Relaxed structures: P63/mmc InGaO3(11-20) on Pm-3m BaSnO3(100)

1 cell of InGaO3(11-20) on 4 of BaSnO3(100), with [1-100] along [011]; the film is strained by +1.4% and −3.0% in the plane and +1.0% along its normal. The learned potential PET-MAD placed the film on the substrate, for up to three pairs of terminations. DFT then relaxed up to 6 Å on each side of the interface, with the rest of the substrate held and the rest of the film rigid, and the same atoms of each slab alone.

The interface (20 Ba, 22 Ga, 22 In, 126 O and 20 Sn atoms), relaxed in r2SCAN+rVV10:
210
Lattice="4.1233 4.1233 0 -8.2465 8.2465 0 0 0 50.4" pbc="T T F"
O 2.059 2.06 6.569
O -2.065 6.183 6.569
O 2.059 6.183 6.569
O -2.065 10.307 6.569
Ba -4.122 4.122 6.693
Ba 0.001 4.122 6.693
Ba -8.245 8.245 6.693
Ba -4.122 8.245 6.693
O 0 2.06 8.63
Sn 2.06 2.059 8.608
O -2.061 4.122 8.63
O 2.062 4.122 8.63
O -4.123 6.183 8.63
Sn -2.063 6.183 8.608
O 0 6.183 8.63
Sn 2.061 6.183 8.608
O -6.184 8.245 8.63
O -2.061 8.245 8.63
O -4.123 10.306 8.63
Sn -2.063 10.306 8.608
O -2.063 2.062 10.679
O 2.061 2.062 10.679
Ba -0.003 4.12 10.708
Ba 4.121 4.12 10.708
O -6.186 6.185 10.679
O -2.063 6.185 10.679
Ba -4.126 8.244 10.708
Ba -0.002 8.244 10.708
Sn -2.062 2.062 12.742
O 0 2.062 12.742
Sn 2.062 2.062 12.742
O -2.062 4.123 12.742
O 2.062 4.123 12.742
Sn -6.185 6.185 12.742
O -4.123 6.185 12.742
Sn -2.062 6.185 12.742
O 0 6.185 12.742
O -6.185 8.246 12.742
O -2.062 8.246 12.742
O -4.123 10.308 12.742
Ba 0 0 14.804
O -2.062 2.062 14.804
O 2.062 2.062 14.804
Ba -4.123 4.123 14.804
Ba 0 4.123 14.804
O -6.185 6.185 14.804
O -2.062 6.185 14.804
Ba -4.123 8.246 14.804
Sn -2.062 2.062 16.866
O 0 2.062 16.866
Sn 2.062 2.062 16.866
O -2.062 4.123 16.866
O 2.062 4.123 16.866
Sn -6.185 6.185 16.866
O -4.123 6.185 16.866
Sn -2.062 6.185 16.866
O 0 6.185 16.866
O -6.185 8.246 16.866
O -2.062 8.246 16.866
O -4.123 10.308 16.866
Ba 0 0 18.927
O -2.062 2.062 18.927
O 2.062 2.062 18.927
Ba -4.123 4.123 18.927
Ba 0 4.123 18.927
O -6.185 6.185 18.927
O -2.062 6.185 18.927
Ba -4.123 8.246 18.927
O -0.034 2.04 20.938
O -6.154 8.235 20.854
Sn 2.024 2.028 20.983
Sn -2.063 2.067 21.028
O -2.037 4.132 20.973
Sn -6.169 6.207 20.998
O -4.091 6.163 20.964
Sn -2.033 6.193 20.97
O 0.021 6.205 20.968
O -2.056 8.266 20.954
O -4.141 10.343 20.991
O 2.012 4.107 21.078
Ba -4.066 8.296 22.904
Ba 0.002 4.099 23.034
Ba -4.114 4.199 22.957
O -1.937 6.23 23.042
O -6.421 9.996 23.02
Ba -4.156 12.233 23
O -6.091 6.307 23.09
O -2.088 2.231 23.186
O 2.13 3.986 24.642
O -4.245 10.125 24.703
O -1.806 8.33 25.045
O -2.923 4.617 25.128
Sn -1.96 6.353 25.079
O -4.3 7.17 25.131
Sn -6.244 10.159 25.06
O -0.031 2.48 25.276
Sn 2.114 5.962 25.279
Sn -6.201 6.227 25.293
O 0.021 5.689 25.416
O -7.002 8.207 25.626
O -1.964 3.263 26.949
In 0.205 3.931 26.921
Ga -3.34 4.635 27.009
O 2.393 4.784 27.012
In -3.852 7.951 27.047
O -3.285 10.101 27.039
Ga -4.417 11.688 26.972
O -4.82 5.798 27.103
O -2.176 6.21 27.146
O -5.956 10.463 27.075
O 0.176 2.597 28.645
O 0.093 5.333 28.572
O -5.3 8.178 28.597
Ga -6.65 9.553 28.639
In -1.952 1.996 28.683
O -3.869 3.871 28.728
In -6.078 6.1 28.734
Ga -1.207 6.75 28.718
O -7.948 8.108 28.701
O -2.534 8.125 28.785
In 0.174 3.995 30.325
O 2.249 4.675 30.313
O -4.604 6.05 30.345
O -5.998 10.188 30.341
Ga -4.637 11.583 30.345
O -1.888 3.336 30.379
Ga -3.257 4.688 30.365
O -1.864 6.025 30.37
In -3.967 8.141 30.363
O -3.306 10.218 30.398
In -1.881 1.938 32.022
O 0.203 2.616 32.023
O -3.945 3.998 32.022
O 0.16 5.384 32.022
In -6.003 6.062 32.022
Ga -1.194 6.748 32.022
O -8.064 8.126 32.022
O -5.339 8.132 32.022
O -2.545 8.115 32.023
Ga -6.691 9.497 32.022
O -1.902 3.322 33.699
In 0.181 4 33.7
Ga -3.255 4.687 33.699
O 2.264 4.678 33.701
O -4.606 6.053 33.7
O -1.883 6.06 33.7
In -3.941 8.124 33.7
O -6.002 10.188 33.7
O -3.277 10.194 33.699
Ga -4.629 11.559 33.7
In -1.881 1.938 35.378
O 0.203 2.616 35.378
O -3.945 3.998 35.377
O 0.16 5.384 35.377
In -6.003 6.062 35.378
Ga -1.194 6.748 35.377
O -8.064 8.126 35.378
O -5.339 8.132 35.377
O -2.545 8.115 35.378
Ga -6.691 9.497 35.378
O -1.902 3.322 37.055
In 0.181 4 37.056
Ga -3.255 4.687 37.055
O 2.264 4.678 37.056
O -4.606 6.053 37.056
O -1.883 6.06 37.055
In -3.941 8.124 37.056
O -6.002 10.188 37.056
O -3.277 10.194 37.055
Ga -4.629 11.559 37.056
In -1.881 1.938 38.734
O 0.203 2.616 38.734
O -3.945 3.998 38.733
O 0.16 5.384 38.733
In -6.003 6.062 38.734
Ga -1.194 6.748 38.733
O -8.064 8.126 38.733
O -5.339 8.132 38.733
O -2.545 8.115 38.734
Ga -6.691 9.497 38.734
O -1.92 3.333 40.37
In 0.133 4.026 40.39
Ga -3.236 4.724 40.371
O -1.808 6.047 40.423
In -3.969 8.172 40.386
O -5.987 10.11 40.424
O -3.277 10.225 40.371
Ga -4.666 11.541 40.372
O 2.232 4.648 40.453
O -4.589 6.073 40.454
O 0.081 2.483 41.906
O -2.428 8.223 41.902
O -3.769 3.955 42.075
Ga -1.101 6.824 42.067
Ga -6.765 9.404 42.069
O -3.898 12.074 42.077
In -1.961 2.008 42.2
O 0.171 5.361 42.165
In -6.074 6.141 42.199
O -5.303 8.132 42.166
Ga -2.994 4.905 43.544
Ga -4.846 11.298 43.546
In 0.399 3.736 43.626
In -3.678 7.905 43.624
O 1.856 2.011 43.704
O -1.954 6.45 43.701
O -1.708 3.564 43.822
O 2.329 4.591 43.832
O -4.535 5.974 43.831
O -3.507 10.011 43.821

The strained slab of P63/mmc InGaO3(11-20) alone (22 Ga, 22 In and 66 O atoms), relaxed in r2SCAN+rVV10:
110
Lattice="4.1233 4.1233 0 -8.2465 8.2465 0 0 0 30.24" pbc="T T F"
O -1.962 3.416 6.679
O 2.079 4.444 6.673
O -4.373 6.238 6.673
O -3.346 10.279 6.679
O -1.493 5.994 6.798
O -5.924 9.81 6.798
In -0.027 4.271 6.879
In -4.2 8.344 6.88
Ga -3.031 4.954 6.951
Ga -4.883 11.348 6.951
In -1.79 1.874 8.302
O 0.203 2.648 8.328
In -5.927 5.984 8.302
O -2.579 8.114 8.329
O -3.987 4.18 8.418
Ga -1.114 6.848 8.426
Ga -6.777 9.43 8.426
O -4.111 12.304 8.418
O 0.283 5.521 8.592
O -5.451 8.033 8.593
O -1.87 3.36 10.041
O -3.291 10.186 10.04
In 0.234 3.979 10.108
Ga -3.214 4.712 10.123
O 2.291 4.672 10.126
O -4.6 6.027 10.125
O -1.894 6.146 10.072
In -3.909 8.082 10.111
O -6.074 10.208 10.072
Ga -4.642 11.53 10.123
In -1.876 1.945 11.763
O 0.208 2.623 11.764
O -3.94 4.005 11.763
O 0.165 5.391 11.762
In -5.998 6.069 11.763
Ga -1.189 6.755 11.763
O -8.059 8.133 11.763
O -5.334 8.139 11.762
O -2.54 8.121 11.764
Ga -6.686 9.504 11.763
O -1.897 3.329 13.44
In 0.186 4.007 13.441
Ga -3.251 4.694 13.441
O 2.269 4.684 13.442
O -4.601 6.06 13.441
O -1.878 6.067 13.441
In -3.936 8.131 13.441
O -5.997 10.194 13.441
O -3.272 10.201 13.44
Ga -4.624 11.565 13.441
In -1.876 1.945 15.119
O 0.208 2.623 15.12
O -3.94 4.005 15.119
O 0.165 5.391 15.118
In -5.998 6.069 15.119
Ga -1.189 6.755 15.118
O -8.059 8.133 15.119
O -5.334 8.139 15.118
O -2.54 8.121 15.119
Ga -6.686 9.504 15.119
O -1.897 3.329 16.796
In 0.186 4.007 16.797
Ga -3.251 4.694 16.796
O 2.269 4.684 16.798
O -4.601 6.06 16.797
O -1.878 6.067 16.796
In -3.936 8.131 16.797
O -5.997 10.194 16.797
O -3.272 10.201 16.796
Ga -4.624 11.565 16.797
In -1.876 1.945 18.475
O 0.208 2.623 18.475
O -3.94 4.005 18.474
O 0.165 5.391 18.474
In -5.998 6.069 18.475
Ga -1.189 6.755 18.474
O -8.059 8.133 18.474
O -5.334 8.139 18.474
O -2.54 8.121 18.475
Ga -6.686 9.504 18.475
O -1.915 3.34 20.111
In 0.138 4.032 20.131
Ga -3.231 4.731 20.112
In -3.964 8.179 20.127
O -3.272 10.232 20.112
Ga -4.661 11.547 20.113
O 2.237 4.655 20.194
O -4.584 6.08 20.195
O -1.803 6.053 20.164
O -5.982 10.116 20.165
O 0.086 2.49 21.647
O -2.423 8.23 21.643
O -3.764 3.962 21.816
Ga -1.096 6.83 21.808
Ga -6.76 9.411 21.81
O -3.893 12.081 21.818
In -1.956 2.015 21.941
O 0.176 5.367 21.906
In -6.069 6.148 21.94
O -5.298 8.139 21.907
Ga -2.989 4.912 23.285
Ga -4.841 11.305 23.287
O 1.861 2.018 23.445
In 0.404 3.743 23.367
O -1.949 6.457 23.442
In -3.673 7.912 23.365
O -1.703 3.571 23.563
O 2.334 4.598 23.573
O -4.53 5.98 23.572
O -3.502 10.018 23.561

The interface (20 Ba, 22 Ga, 22 In, 126 O and 20 Sn atoms), relaxed in r2SCAN+rVV10:
210
Lattice="4.1233 4.1233 0 -8.2465 8.2465 0 0 0 51.2" pbc="T T F"
O -0.001 2.059 6.888
Sn 2.06 2.06 6.907
O -2.059 4.122 6.888
O 2.064 4.122 6.888
O -4.124 6.182 6.888
Sn -2.063 6.184 6.907
O -0.001 6.182 6.888
Sn 2.06 6.184 6.907
O -6.182 8.245 6.888
O -2.059 8.245 6.888
O -4.124 10.306 6.888
Sn -2.063 10.307 6.907
O 2.062 2.061 8.933
Ba -0.002 4.12 8.88
O -2.062 6.184 8.933
O 2.062 6.184 8.933
Ba -4.125 8.243 8.88
Ba -0.002 8.243 8.88
O -2.062 10.307 8.933
Ba -4.125 12.366 8.88
O 0.001 2.061 10.989
O -2.059 4.122 10.99
O 2.064 4.122 10.99
O -4.122 6.184 10.989
Sn -2.061 6.183 10.995
O 0.001 6.184 10.989
Sn 2.062 6.183 10.995
O -6.183 8.245 10.99
O -2.059 8.245 10.99
Sn -6.184 10.306 10.995
O -4.123 10.308 10.989
Sn -2.061 10.306 10.995
Ba 0 0 13.05
O -2.062 2.062 13.05
O 2.062 2.062 13.05
Ba -4.123 4.123 13.05
Ba 0 4.123 13.05
O -6.185 6.185 13.05
O -2.062 6.185 13.05
Ba -4.123 8.246 13.05
Sn -2.062 2.062 15.111
O 0 2.062 15.111
Sn 2.062 2.062 15.111
O -2.062 4.123 15.111
O 2.062 4.123 15.111
Sn -6.185 6.185 15.111
O -4.123 6.185 15.111
Sn -2.062 6.185 15.111
O 0 6.185 15.111
O -6.185 8.246 15.111
O -2.062 8.246 15.111
O -4.123 10.308 15.111
Ba 0 0 17.173
O -2.062 2.062 17.173
O 2.062 2.062 17.173
Ba -4.123 4.123 17.173
Ba 0 4.123 17.173
O -6.185 6.185 17.173
O -2.062 6.185 17.173
Ba -4.123 8.246 17.173
Sn -2.062 2.062 19.235
O 0 2.062 19.235
Sn 2.062 2.062 19.235
O -2.062 4.123 19.235
O 2.062 4.123 19.235
Sn -6.185 6.185 19.235
O -4.123 6.185 19.235
Sn -2.062 6.185 19.235
O 0 6.185 19.235
O -6.185 8.246 19.235
O -2.062 8.246 19.235
O -4.123 10.308 19.235
O -2.064 2.069 21.3
Ba -0.015 4.113 21.262
O -2.057 6.181 21.291
Ba -8.242 8.248 21.284
Ba -0.002 8.242 21.284
Ba -4.114 8.261 21.262
O -6.18 10.304 21.291
O -2.067 10.311 21.3
O -0.019 2.035 23.346
O 2.012 4.108 23.273
O -0.031 6.135 23.306
O -4.106 6.235 23.274
O -6.133 8.278 23.307
O -2.034 8.267 23.346
Sn 2.062 2.079 23.35
O -2.122 4.094 23.352
Sn 2.03 6.141 23.385
Sn -6.14 6.218 23.385
Sn -2.078 6.185 23.35
O -4.093 10.37 23.352
Ba -0.12 4.074 25.184
Ba -4.073 8.367 25.184
Ba -0.007 8.186 25.343
Ba -8.185 8.254 25.343
O 2.072 2.112 25.418
O -2.109 6.176 25.418
O 2.015 6.054 25.497
O -6.052 6.233 25.497
O 2.918 4.158 27.546
O -4.156 5.332 27.546
Ga 1.501 5.416 27.539
O 0.003 6.578 27.464
Ga -5.415 6.748 27.539
O -6.576 8.246 27.464
In 1.962 2.187 27.584
O 0.351 3.823 27.627
In -2.185 6.287 27.584
O -3.821 7.897 27.627
O -1.898 4.737 29.071
In -8.006 8.035 29.141
In 0.214 8.008 29.14
O -4.736 10.148 29.071
O -2.044 2.097 29.186
Ga -0.568 3.342 29.204
Ga -3.34 8.818 29.204
O -2.094 10.292 29.186
O 0.697 1.892 29.301
O -1.89 7.552 29.3
O 2.847 4.021 30.799
O -4.019 5.401 30.799
O 0.091 4.042 30.862
Ga 1.507 5.372 30.853
In -1.925 6.057 30.852
Ga -5.369 6.742 30.853
O 0.15 6.717 30.895
O -6.713 8.1 30.895
O -4.041 8.161 30.862
In -6.054 10.174 30.854
O -1.945 1.952 32.519
O 0.78 1.959 32.518
Ga -0.573 3.323 32.519
In -4.009 4.011 32.519
O -1.926 4.689 32.52
O -1.968 7.457 32.518
In -8.131 8.135 32.519
Ga -3.322 8.821 32.519
O -4.673 10.188 32.52
O -1.95 10.194 32.519
O 0.116 4.014 34.197
O 2.841 4.02 34.196
O -4.03 5.395 34.196
Ga 1.489 5.385 34.197
In -1.947 6.073 34.197
Ga -5.384 6.76 34.197
O 0.136 6.751 34.198
O -6.734 8.126 34.197
O -4.011 8.133 34.197
In -6.069 10.197 34.197
O -1.945 1.952 35.875
O 0.78 1.959 35.874
Ga -0.573 3.323 35.875
In -4.009 4.011 35.875
O -1.926 4.689 35.876
O -1.968 7.457 35.874
In -8.131 8.135 35.875
Ga -3.322 8.821 35.874
O -4.673 10.188 35.875
O -1.95 10.194 35.875
O 0.116 4.014 37.553
O 2.841 4.02 37.552
O -4.03 5.395 37.552
Ga 1.489 5.385 37.553
In -1.947 6.073 37.553
Ga -5.384 6.76 37.552
O 0.136 6.751 37.553
O -6.734 8.126 37.553
O -4.011 8.133 37.552
In -6.069 10.197 37.553
O -1.945 1.952 39.231
O 0.78 1.959 39.23
Ga -0.573 3.323 39.231
In -4.009 4.011 39.231
O -1.926 4.689 39.231
O -1.968 7.457 39.23
In -8.131 8.135 39.231
Ga -3.322 8.821 39.23
O -4.673 10.188 39.231
O -1.95 10.194 39.23
O 0.131 3.936 40.921
O 2.841 4.051 40.868
O -4.049 5.406 40.867
Ga 1.452 5.367 40.869
In -1.995 6.099 40.887
Ga -5.364 6.797 40.868
O -3.936 8.12 40.92
In -6.097 10.245 40.883
O 0.104 6.721 40.95
O -6.717 8.146 40.951
O -2.047 4.556 42.403
O -4.556 10.296 42.4
Ga -0.647 3.23 42.566
O 2.22 5.9 42.574
O -5.897 6.028 42.572
Ga -3.229 8.897 42.564
O 0.815 1.958 42.663
O -1.957 7.434 42.662
In -8.202 8.214 42.696
In 0.034 8.204 42.697
Ga 1.272 5.125 44.043
Ga -5.123 6.978 44.041
In -1.729 5.809 44.123
In -5.807 9.978 44.121
O -0.272 4.084 44.201
O -4.083 8.523 44.198
O 2.611 3.837 44.318
O -3.836 5.637 44.319
O 0.201 6.664 44.329
O -6.663 8.047 44.328
